Relaxed surfaces of Gd3Y13O23 (P1)

Miller indices refer to the conventional cell with roughly a = 9.2 Å, b = 9.2 Å, c = 9.2 Å, alpha = 109.5°, beta = 109.4°, gamma = 109.5°. A slab's termination, or an adsorbate's site, needn't be the most stable one. Unless it was free, the lattice is the bulk crystal's, which may come from another functional.

A (11-3) slab (12 Gd, 92 O and 52 Y atoms, net moment 28 μB), relaxed in r2SCAN with the first 73 atoms held:
156
Lattice="15.0637 0 0 -7.5417 13.0545 0 0 0 26.704" pbc="T T F"
O 1.759 0.526 11.016
O 9.135 1.085 11.01
O -1.601 7.468 11.017
O 7.636 3.855 11.111
O 1.54 7.364 11.148
O 7.645 10.93 11.151
O 13.38 0.911 11.307
O 11.183 3.882 11.284
O -0.206 4.293 11.294
Y 3.723 1.685 11.622
Y 11.249 1.657 11.622
Y 0.214 2.079 11.621
Y -2.165 5.344 11.617
Gd -3.66 8.547 11.597
Y 1.593 11.865 11.619
Y 1.842 5.195 11.822
Y 9.371 5.181 11.817
Y 5.615 11.734 11.822
Gd -1.93 11.78 11.791
Y 7.259 1.818 12.021
Gd 5.84 5.08 12.039
Y 3.498 8.323 12.014
Y 0.003 8.711 11.988
Y 7.469 8.743 12.014
Y -5.452 11.593 12.021
O 3.856 6.112 12.398
O 7.608 6.522 12.386
O 5.368 9.522 12.366
O 3.572 12.531 12.428
O 2.149 3.033 12.491
O 11.073 6.515 12.482
O 9.559 9.326 12.629
O 1.937 9.865 12.618
O 5.301 2.928 12.651
O -0.096 12.715 12.868
O -3.676 12.864 12.868
O -1.837 5.112 13.836
O -0.203 1.911 13.856
O 11.322 2.07 13.852
O 9.286 4.88 14.089
O 1.598 5.44 14.083
O 5.926 11.822 14.09
O 7.65 2.229 14.224
O 0.1 8.209 14.184
O -5.996 11.718 14.221
O 5.843 5.265 14.38
O 3.647 8.236 14.357
O 7.322 8.647 14.367
Y 1.598 3.164 14.692
Y 3.713 6.011 14.695
Y 11.25 6.039 14.695
Y 7.741 6.433 14.694
Y 5.362 9.698 14.69
Gd 3.867 12.901 14.67
Y 5.62 3.034 14.895
Gd 13.139 3.079 14.864
Y 1.834 9.535 14.89
Y 9.369 9.549 14.894
Y 0.008 0.011 15.061
Y 7.474 0.043 15.087
Y 9.617 2.893 15.094
Y -0.278 6.172 15.094
Gd -1.696 9.434 15.112
Y -4.038 12.677 15.087
O 5.373 0.821 15.438
O 3.577 3.83 15.501
O -3.68 10.466 15.47
O 0.071 10.876 15.459
O 9.676 7.387 15.564
O 3.537 10.869 15.555
O 9.564 0.626 15.702
O 1.942 1.164 15.69
O -2.235 7.283 15.724
O 7.43 6.3 7.837
O 5.578 9.547 7.765
O 3.82 6.31 7.862
O 1.757 9.341 8.13
O 9.222 9.717 8.118
O 9.158 2.992 8.219
O 5.845 3.099 8.175
O 0.073 6.536 8.309
O -1.729 9.623 8.254
O -3.833 12.603 8.285
O 7.669 12.609 8.28
O -0.204 12.953 8.261
Gd 3.855 4.167 8.432
Gd 5.608 7.464 8.46
Y 5.399 0.986 8.607
Y -3.823 10.391 8.593
Y 0.169 10.75 8.598
Y 9.03 7.561 8.692
Y 3.715 10.275 8.695
Y 1.882 0.761 8.797
Y 9.247 0.891 8.843
Y 7.565 4.332 8.79
Y -1.806 7.463 8.83
Y 2.091 7.239 8.874
Y 7.269 10.525 8.864
Gd 13.451 0.676 9.048
Y -0.005 4.458 9.042
Y 10.972 3.944 9.073
O 11.429 1.725 9.247
O -2.209 5.129 9.214
O 0.052 2.222 9.29
O -3.913 8.111 9.368
O 2.16 11.808 9.427
O 3.536 2.156 9.474
O 2.061 4.917 9.618
O 9.524 5.52 9.6
O 5.249 11.67 9.618
O 7.381 8.346 9.836
O 3.899 8.469 9.84
O 5.71 0.748 10.773
O -0.207 10.614 10.783
O -3.733 10.75 10.784
O -0.097 4.016 15.928
O 11.418 4.16 15.928
O 7.291 6.236 16.933
O 3.829 6.408 16.885
O 5.674 9.411 16.869
O 5.955 3.145 17.116
O 1.699 9.214 17.107
O 9.143 9.85 17.104
O 9.08 2.999 17.222
O 7.687 12.567 17.238
O 0.074 6.629 17.274
O -0.262 13.004 17.401
O -1.637 9.625 17.505
O -3.889 12.535 17.503
Y 5.354 1.06 17.714
Y -3.828 10.298 17.673
Y 0.266 10.833 17.655
Gd 3.863 4.199 17.797
Y 9.432 0.833 17.947
Y 1.818 0.948 17.866
Y -2.021 7.302 17.894
Y 9.138 7.503 17.862
Y 3.702 10.408 17.861
Y 7.626 4.37 18.04
Y 2.176 7.208 18.038
Y 7.169 10.482 18.031
Y 11.084 4.001 18.114
Y -0.036 4.359 18.109
Gd 5.618 7.506 18.064
Gd 13.322 0.737 18.204
O 3.539 2.132 18.39
O -3.916 8.225 18.42
O 2.091 11.782 18.42
O 11.378 1.822 18.5
O 0.032 2.149 18.462
O -2.095 5.146 18.474
O 1.968 5.048 18.617
O 9.5 5.415 18.572
O 5.389 11.667 18.624
O 3.776 8.441 18.889
O 7.427 8.474 18.892

A (11-3) slab (12 Gd, 92 O and 52 Y atoms, net moment 28 μB), relaxed in r2SCAN with the first 67 atoms held:
156
Lattice="15.0637 0 0 -7.5417 13.0545 0 0 0 27.6723" pbc="T T F"
O 11.326 2.062 11.748
O -1.833 5.104 11.731
O -0.198 1.903 11.752
O 9.29 4.872 11.985
O 1.602 5.432 11.979
O 5.93 11.814 11.986
O 7.654 2.222 12.12
O 0.104 8.201 12.079
O -5.992 11.711 12.116
O 5.847 5.258 12.275
O 3.651 8.229 12.252
O 7.326 8.639 12.262
Y 1.602 3.157 12.587
Y 3.717 6.004 12.591
Y 11.255 6.031 12.59
Y 7.745 6.425 12.589
Y 5.366 9.691 12.585
Gd 3.871 12.893 12.565
Y 5.625 3.026 12.79
Gd 13.143 3.072 12.759
Y 1.838 9.528 12.785
Y 9.373 9.542 12.79
Y 0.012 0.003 12.956
Y 7.479 0.035 12.983
Y 9.621 2.885 12.989
Y -0.274 6.165 12.99
Gd -1.692 9.427 13.007
Y -4.034 12.669 12.983
O 5.377 0.814 13.334
O 3.581 3.823 13.396
O -3.676 10.459 13.366
O 0.075 10.868 13.354
O 9.68 7.38 13.459
O 3.541 10.861 13.451
O 9.569 0.618 13.597
O 1.946 1.156 13.586
O -2.231 7.275 13.62
O -0.087 4.007 13.836
O 11.397 4.156 13.837
O 7.329 6.257 14.825
O 3.79 6.416 14.821
O 5.694 9.458 14.804
O 5.936 3.114 15.059
O 1.754 9.226 15.058
O 9.13 9.786 15.052
O 9.077 3.01 15.189
O 0.118 6.576 15.192
O 7.631 12.555 15.152
O -1.689 9.612 15.348
O -3.886 12.583 15.325
O -0.211 12.993 15.335
Gd 3.876 4.193 15.638
Y 5.371 0.99 15.658
Y 9.129 7.511 15.66
Y -3.819 10.358 15.664
Y 3.718 10.385 15.663
Y 0.209 10.78 15.662
Gd 5.607 7.426 15.832
Y 1.843 0.827 15.858
Y 9.378 0.841 15.863
Y -1.912 7.38 15.863
Y 7.539 4.357 16.029
Gd 13.377 0.726 16.08
Y 11.035 3.969 16.056
Y -0.058 4.389 16.056
Y 2.085 7.239 16.062
Y 7.253 10.519 16.063
O 9.281 7.462 8.61
O 5.602 0.835 8.757
O -3.72 10.66 8.82
O -0.101 10.654 8.798
O 1.77 0.646 9.101
O 9.246 1.014 9.077
O -1.739 7.474 9.088
O 13.329 0.913 9.235
O 7.672 3.946 9.234
O 11.229 3.961 9.192
O -0.195 4.24 9.238
O 1.601 7.34 9.186
Gd -3.905 8.425 9.218
O 7.635 10.854 9.269
Gd -1.929 11.791 9.438
Y 11.243 1.752 9.544
Y 0.165 2.037 9.555
Y -2.151 5.354 9.565
Y 9.352 5.386 9.625
Y 3.735 1.566 9.667
Y -0.009 8.674 9.721
Y 1.504 11.915 9.658
Y 7.305 1.854 9.817
Y 1.709 5.242 9.805
Y 7.746 8.679 9.836
Y -5.437 11.592 9.844
Y 5.737 11.749 9.793
Gd 5.899 5.016 10.016
Y 3.44 8.302 10.037
O 3.865 6.072 10.237
O 5.291 9.491 10.152
O 2.17 3.099 10.422
O 7.446 6.528 10.391
O 3.611 12.46 10.385
O 11.135 6.515 10.504
O 5.254 2.941 10.615
O 1.98 9.871 10.589
O -5.395 9.339 10.658
O -0.123 12.7 10.822
O -3.633 12.823 10.832
O -2.161 5.178 16.445
O 11.392 1.718 16.518
O 0.067 2.196 16.467
O -3.967 8.166 16.536
O 2.156 11.718 16.538
O 3.558 2.16 16.557
O 2.02 4.95 16.674
O 9.492 5.499 16.69
O 5.286 11.642 16.713
O 7.428 8.371 16.911
O 3.863 8.501 16.914
O 5.77 0.705 17.916
O -0.232 10.636 17.917
O -3.669 10.759 17.886
O 1.709 0.509 18.098
O 9.067 1.026 18.128
O -1.571 7.5 18.148
O 7.648 3.88 18.174
O 1.529 7.305 18.25
O 7.624 10.981 18.251
O 11.227 3.831 18.408
O -0.229 4.358 18.507
O 13.434 0.942 18.575
Y 0.269 2.121 18.648
Y -2.219 5.36 18.637
Y 11.195 1.601 18.727
Y 1.722 11.801 18.741
Y 3.724 1.716 18.835
Gd -3.692 8.497 18.779
Y 1.986 5.142 18.855
Y 9.364 5.227 18.915
Y 5.549 11.671 18.87
Gd -2.006 11.854 18.937
Y 7.243 1.98 19.047
Y 0.095 8.784 18.954
Y -5.379 11.552 19.014
Y 3.583 8.346 19.084
Y 7.502 8.698 19.076
Gd 5.79 5.142 19.217
O 2.112 3.061 19.426
O 11.087 6.448 19.426
O 7.588 6.499 19.432
O 3.628 12.53 19.368
O 5.452 9.494 19.454
O 1.982 9.753 19.524
O 5.378 3.01 19.581
O 3.841 6.191 19.566
O 9.509 9.401 19.596
O -3.746 12.777 19.855

A (111) slab (12 Gd, 92 O and 52 Y atoms, net moment 28 μB), relaxed in r2SCAN with the first 72 atoms held:
156
Lattice="15.0549 0 0 -7.5166 13.0565 0 0 0 26.756" pbc="T T F"
O -1.822 4.93 11.034
O 5.868 5.421 10.995
O 7.372 8.238 11.134
O 1.607 11.836 11.078
O -1.571 11.734 11.211
O 1.687 5.299 11.3
O 3.857 8.262 11.294
O 0.165 8.644 11.31
Y 5.899 3.178 11.644
Y 11.298 6.029 11.635
Y 2.135 9.705 11.639
Y 3.787 6.044 11.653
Y -0.233 6.43 11.656
Y 3.543 12.982 11.661
Y -1.881 9.555 11.829
Y 5.651 9.565 11.839
Y 9.416 3.037 11.855
Gd 1.94 3.06 11.855
Gd 7.765 6.167 11.927
Y 7.532 0.063 12.022
Gd 12.929 2.928 12.047
Y 9.177 9.432 12.043
Y -3.506 12.686 12.048
Y -7.509 13.048 12.051
O 2.088 0.812 12.374
O -3.91 10.474 12.375
O 7.454 10.867 12.391
O 3.953 3.88 12.542
O -2.196 7.391 12.518
O 3.946 10.934 12.51
O 12.98 0.636 12.626
O 5.555 1.193 12.64
O 9.716 7.313 12.633
O 9.499 1.012 12.909
O 7.615 3.985 12.907
O 11.125 4.153 12.918
O 1.859 9.387 13.838
O 0.172 6.315 13.865
O 3.665 6.447 13.871
O 5.71 9.283 14.108
O -1.654 9.774 14.069
O 1.601 3.132 14.152
O -0.15 12.591 14.208
O -1.576 3.031 14.285
O 9.22 9.653 14.375
O -3.666 12.615 14.368
O -7.357 12.997 14.384
Y 2.13 1.001 14.714
Y 3.538 4.279 14.735
Y -1.623 7.531 14.718
Y -3.735 10.397 14.727
Y 3.776 10.382 14.71
Y 7.3 10.783 14.731
Y 5.646 0.861 14.913
Y 13.169 0.851 14.903
Y 1.894 7.39 14.929
Gd 9.473 7.414 14.929
Gd 0.243 10.52 15.002
Y 9.172 0.728 15.117
Y 11.543 3.983 15.122
Y 7.54 4.345 15.125
Y 0.009 4.416 15.096
Gd 5.407 7.281 15.121
O 11.139 1.77 15.449
O 9.62 5.165 15.448
O 7.448 2.163 15.465
O 3.94 2.231 15.584
O -3.569 8.233 15.616
O 5.337 11.744 15.592
O 5.457 4.989 15.7
O -1.967 5.546 15.714
O 2.194 11.666 15.707
O 1.964 0.757 7.756
O -3.838 10.69 7.844
O 7.606 10.721 7.851
O 13.276 0.978 7.982
O 5.74 0.653 8.116
O 9.196 7.439 8.134
O -0.122 3.994 8.161
O 9.249 0.954 8.285
O 11.343 3.937 8.251
O 7.683 4.267 8.271
O 5.905 7.363 8.335
Y 11.335 1.74 8.615
Gd 0.212 1.832 8.609
Y 7.319 2.08 8.623
Y 9.63 5.352 8.6
Y -5.643 11.746 8.591
Y 3.759 1.57 8.689
Y -4.085 8.672 8.685
Y 6.005 11.925 8.687
Y -1.893 5.072 8.845
Y 5.748 5.258 8.827
Y 7.537 8.761 8.868
Gd -2.164 11.634 8.888
Gd 1.916 11.86 8.857
Y 4.064 8.309 9.037
Y 1.591 5.044 9.067
Y 0.039 8.683 9.08
O 3.574 6.085 9.257
O -0.092 6.554 9.341
O 2.098 9.539 9.312
O -3.524 6.573 9.448
O 5.315 3.093 9.452
O 3.897 12.536 9.488
O 2.199 2.978 9.595
O -2.005 9.309 9.557
O 5.485 9.919 9.614
O -5.552 9.725 9.867
O -3.904 12.818 9.863
O 7.638 12.763 9.85
O 7.694 1.963 10.794
O 11.185 2.082 10.803
O 9.391 5.033 10.767
O 1.966 5.369 15.971
O 0.088 8.349 15.982
O 3.607 8.49 15.977
O 1.828 0.707 16.888
O 7.702 10.677 16.897
O -3.853 10.809 16.924
O 5.764 0.514 17.115
O 13.395 1.137 17.108
O 9.081 7.445 17.164
O -0.214 3.9 17.284
O 5.981 7.319 17.342
O 9.186 0.986 17.438
O 11.4 3.854 17.508
O 7.756 4.318 17.535
Y 11.322 1.622 17.656
Y 7.226 2.065 17.714
Y 9.716 5.408 17.674
Y 3.76 1.692 17.864
Y 5.544 5.156 17.896
Y -1.858 5.339 17.891
Y -3.97 8.642 17.889
Y 5.903 11.875 17.876
Gd 2.046 11.718 18.013
Gd 0.337 1.746 18.082
Y 1.694 5.073 18.134
Y 3.997 8.36 18.139
Y 7.549 8.875 18.058
Y 0.021 8.61 18.178
Gd -2.22 11.637 18.2
Y -5.641 11.732 18.158
O 5.403 3.061 18.428
O -3.591 6.514 18.449
O 2.047 9.5 18.422
O 3.626 6.161 18.48
O -0.032 6.465 18.549
O -1.938 9.394 18.541
O 3.901 12.643 18.521
O 2.144 3.021 18.622
O 5.562 9.789 18.616
O 9.409 9.645 18.928
O 7.605 12.776 18.928
O -3.857 12.815 18.96

A (-311) slab (12 Gd, 92 O and 52 Y atoms, net moment 28 μB), relaxed in r2SCAN with the first 72 atoms held:
156
Lattice="15.0567 0 0 7.5303 13.0487 0 0 0 26.7264" pbc="T T F"
O 3.22 4.344 11.008
O 7.37 10.464 11.013
O 15.132 4.271 11.101
O 9.034 0.753 11.156
O 1.821 1.144 11.241
O 9.045 7.792 11.165
O 5.473 0.805 11.28
O 10.771 10.778 11.268
Y 3.758 2.228 11.624
Y 5.166 5.473 11.618
Y 15.053 8.678 11.645
Y 20.473 11.572 11.621
Y 8.929 12 11.625
Gd 12.856 11.64 11.669
Y 7.292 2.074 11.827
Gd 14.811 2.07 11.763
Y 11.067 8.589 11.816
Y 18.576 8.596 11.839
Y 10.809 1.942 12.019
Y 13.185 5.198 12.016
Y 9.187 5.614 12.001
Y 16.709 5.598 12.02
Y 7.056 8.466 11.993
Gd 16.964 11.742 12.008
O 12.785 2.998 12.376
O 9.087 3.39 12.353
O 11.3 6.381 12.35
O 5.576 3.448 12.501
O 13.099 9.403 12.492
O 22.041 12.957 12.527
O 7.074 6.195 12.58
O 14.745 6.726 12.634
O 18.93 12.873 12.617
O 18.67 6.558 12.885
O 16.748 9.544 12.853
O 20.301 9.689 12.883
O 3.487 1.912 13.841
O 9.337 11.838 13.844
O 12.825 12.003 13.88
O 7.365 1.762 14.088
O 10.746 8.69 14.083
O 16.56 5.099 14.231
O 7.602 8.616 14.177
O 16.571 12.138 14.241
O 10.767 2.075 14.344
O 9.347 5.49 14.317
O 12.999 5.151 14.356
Y 5.412 2.869 14.697
Gd 12.852 2.937 14.745
Y 8.925 3.297 14.701
Y 11.284 6.574 14.7
Y 12.692 9.819 14.694
Y 7.522 13.024 14.721
Gd 7.281 6.416 14.839
Y 14.818 6.42 14.903
Y 11.045 12.942 14.915
Y 18.593 12.935 14.892
Gd 1.903 3.039 15.084
Y 18.335 6.288 15.095
Y 5.654 9.543 15.092
Y 9.178 9.944 15.095
Y 16.713 9.96 15.077
Y 14.582 12.812 15.069
O 16.613 7.736 15.429
O 18.826 10.727 15.426
O 5.255 7.344 15.452
O 13.095 0.7 15.568
O 6.98 4.254 15.603
O 13.102 7.794 15.577
O 3.869 4.17 15.692
O 14.6 10.541 15.655
O 7.215 11.072 15.709
O 9.26 3.159 7.832
O 12.856 3.193 7.807
O 11.11 6.338 7.794
O 14.893 6.213 8.1
O 18.372 12.98 8.106
O 20.497 9.521 8.219
O 16.88 9.774 8.219
O 16.633 3.407 8.293
O 18.348 6.462 8.277
O 9.006 9.479 8.263
O 15.079 12.922 8.288
Y 7.564 4.249 8.615
Y 11.057 4.23 8.557
Gd 5.274 7.304 8.585
Y 16.47 7.609 8.623
Y 18.778 10.912 8.602
Y 12.604 1.196 8.661
Y 12.96 7.102 8.671
Gd 14.906 10.787 8.667
Y 14.6 4.113 8.827
Y 3.506 4.258 8.758
Y 7.261 10.664 8.83
Y 9.196 1.223 8.861
Gd 9.525 7.404 8.878
Y 5.711 0.837 9.012
Y 1.674 1.341 9.035
Y 10.74 10.614 9.05
O 12.706 11.669 9.235
O 9.078 12.134 9.217
O 3.802 2 9.308
O 20.695 12.125 9.446
O 5.605 5.124 9.456
O 14.485 8.665 9.496
O 14.618 1.78 9.551
O 7.172 2.396 9.626
O 11.407 8.542 9.584
O 11.141 2.231 9.849
O 9.136 5.258 9.752
O 12.759 5.314 9.843
O 16.864 7.506 10.792
O 5.302 7.679 10.767
O 18.542 10.619 10.779
O 1.69 0.847 15.927
O 5.245 0.982 15.945
O 11.128 10.904 15.95
O 9.32 3.141 16.878
O 12.749 3.285 16.921
O 11.002 6.278 16.889
O 14.954 6.083 17.115
O 18.229 12.976 17.116
O 15.135 12.898 17.244
O 16.62 3.477 17.312
O 8.965 9.423 17.281
O 18.234 6.398 17.426
O 5.545 9.445 17.395
O 16.888 9.91 17.413
Y 16.403 7.7 17.675
Y 18.898 10.922 17.667
Gd 5.173 7.255 17.835
Y 12.685 1.111 17.879
Y 3.636 4.14 17.864
Y 7.503 4.244 17.899
Y 12.969 7.208 17.857
Gd 14.699 10.717 17.877
Y 7.303 10.891 17.896
Y 9.197 1.332 18.034
Y 14.464 4.048 18.008
Y 5.616 0.851 18.112
Y 1.619 1.237 18.111
Gd 9.573 7.362 18.105
Y 10.847 10.664 18.118
Y 11.036 4.227 18.17
O 5.546 5.152 18.355
O 14.578 8.602 18.444
O 20.625 12.058 18.429
O 3.727 1.997 18.454
O 12.757 11.747 18.479
O 9.134 12.064 18.453
O 14.663 1.896 18.587
O 11.333 8.583 18.621
O 7.216 2.239 18.664
O 9.149 5.317 18.83
O 11.014 2.137 18.926
O 12.864 5.262 18.901

A (1-31) slab (12 Gd, 92 O and 52 Y atoms, net moment 28 μB), relaxed in r2SCAN with the first 72 atoms held:
156
Lattice="15.0567 0 0 -7.5167 13.0441 0 0 0 26.7282" pbc="T T F"
O 0.085 1.996 11.049
O -4.272 8.366 10.978
O 3.505 8.894 10.991
O 3.229 2.06 11.15
O 9.351 5.584 11.121
O 1.839 11.602 11.131
O 1.529 5.111 11.272
O -2.217 5.495 11.265
Y 13.194 0.825 11.62
Y -0.461 4.106 11.633
Gd 1.921 7.348 11.641
Y 5.43 7.769 11.609
Y -4.229 10.603 11.625
Gd -2.187 7.702 11.657
Y 3.55 4.231 11.808
Y 11.059 4.208 11.807
Y 7.31 10.74 11.813
Gd -0.227 10.802 11.83
Y 7.536 4.363 11.949
Y 1.661 0.689 11.996
Y 9.197 0.701 12.017
Y 5.175 1.109 12.011
Y 8.943 7.623 12.012
Y 3.776 10.881 12.026
O 9.232 2.937 12.364
O 5.583 3.324 12.351
O -0.434 13.006 12.373
O 12.785 2.86 12.491
O 3.888 6.398 12.505
O -2.253 9.915 12.502
O 11.309 0.117 12.625
O 6.998 6.454 12.614
O -3.894 12.598 12.614
O 5.595 9.648 12.885
O 9.106 9.807 12.88
O 7.238 12.779 12.856
O -0.147 4.366 13.844
O -2.039 7.333 13.874
O 1.522 7.468 13.867
O 3.254 4.021 14.054
O 11.031 4.549 14.068
O 0.094 10.695 14.126
O 1.82 1.239 14.198
O 9.365 7.257 14.208
O 3.239 10.759 14.226
O 9.054 0.765 14.349
O 5.309 1.15 14.342
Gd 9.447 3.003 14.718
Gd 5.339 3.357 14.734
Y 12.956 3.424 14.686
Y 3.297 6.258 14.702
Y -1.853 9.524 14.696
Y -0.452 12.805 14.71
Y -0.221 6.395 14.89
Gd 7.299 6.457 14.907
Y -3.988 12.907 14.884
Y 3.559 12.93 14.885
Y 0.005 0.018 15.026
Y 1.412 3.278 15.088
Y -3.755 6.536 15.103
Y 1.671 9.388 15.073
Y 9.206 9.4 15.094
Y 5.184 9.808 15.088
O 7.092 8.661 15.45
O -5.816 11.636 15.441
O 5.592 12.023 15.427
O 11.414 2.053 15.582
O 5.273 5.57 15.579
O -2.263 11.559 15.568
O -0.532 2.109 15.691
O 3.632 8.253 15.691
O -3.738 8.816 15.701
O 5.496 3.095 7.811
O 9.12 3.081 7.794
O -0.227 12.986 7.808
O 3.5 0.08 8.066
O 7.537 6.345 8.089
O 3.344 12.734 8.063
O 9.08 9.466 8.204
O 5.371 9.787 8.193
O 1.754 2.913 8.295
O 10.817 6.41 8.286
O 1.837 9.867 8.298
Y 10.747 1.882 8.606
Y 7.322 2.042 8.554
Y 5.768 5.093 8.648
Y 7.107 8.409 8.584
Gd -5.52 11.636 8.577
Gd 5.274 12.005 8.568
Gd -0.258 2.21 8.749
Y -2.057 12.233 8.662
Y 9.187 5.019 8.832
Y -4.078 8.48 8.807
Y 3.56 8.662 8.818
Y 3.785 2.183 8.851
Y 1.421 11.975 8.86
Y -2.427 5.44 9.008
Y 0.079 8.74 8.98
Y 1.709 4.976 9.069
O 1.746 7.205 9.209
O -1.89 7.689 9.22
O -0.462 4.35 9.313
O 12.865 1.169 9.443
O 5.216 7.206 9.435
O -3.655 10.68 9.418
O 11.212 3.854 9.598
O 3.786 4.513 9.594
O -0.596 10.747 9.599
O 5.588 0.971 9.842
O 9.104 1.108 9.824
O 7.249 4.059 9.816
O -6.029 11.822 10.725
O 7.387 8.717 10.761
O 5.5 11.654 10.768
O 1.576 5.464 15.941
O -0.287 8.433 15.922
O -1.931 5.314 15.952
O 7.354 0.048 16.877
O 5.521 2.997 16.919
O 9.026 3.027 16.901
O 3.417 0.217 17.097
O 3.304 12.636 17.09
O 7.656 6.403 17.151
O 1.784 2.872 17.253
O 10.755 6.476 17.283
O 1.89 9.918 17.253
O 5.298 9.907 17.45
O 9.034 9.414 17.49
Y 7.009 8.422 17.683
Gd 5.351 12.144 17.702
Gd -5.493 11.652 17.76
Y 10.819 1.911 17.876
Y 5.674 5.176 17.883
Y 3.524 8.435 17.866
Y -3.846 8.61 17.873
Y -2.075 12.132 17.855
Gd -0.311 2.243 17.959
Y 9.173 4.911 17.956
Y 1.316 12.035 18.027
Y 3.869 2.236 18.082
Y 1.706 5.101 18.118
Y -2.331 5.449 18.115
Y -0.005 8.713 18.098
Y 7.306 2.047 18.19
O 12.883 1.18 18.393
O 5.273 7.293 18.443
O -0.393 4.365 18.514
O 1.707 7.305 18.468
O -1.938 7.631 18.458
O -3.693 10.712 18.45
O 11.156 4.008 18.567
O 3.698 4.413 18.626
O -0.441 10.785 18.59
O 5.476 1.01 18.923
O 9.12 0.956 18.927
O 7.351 4.158 18.89
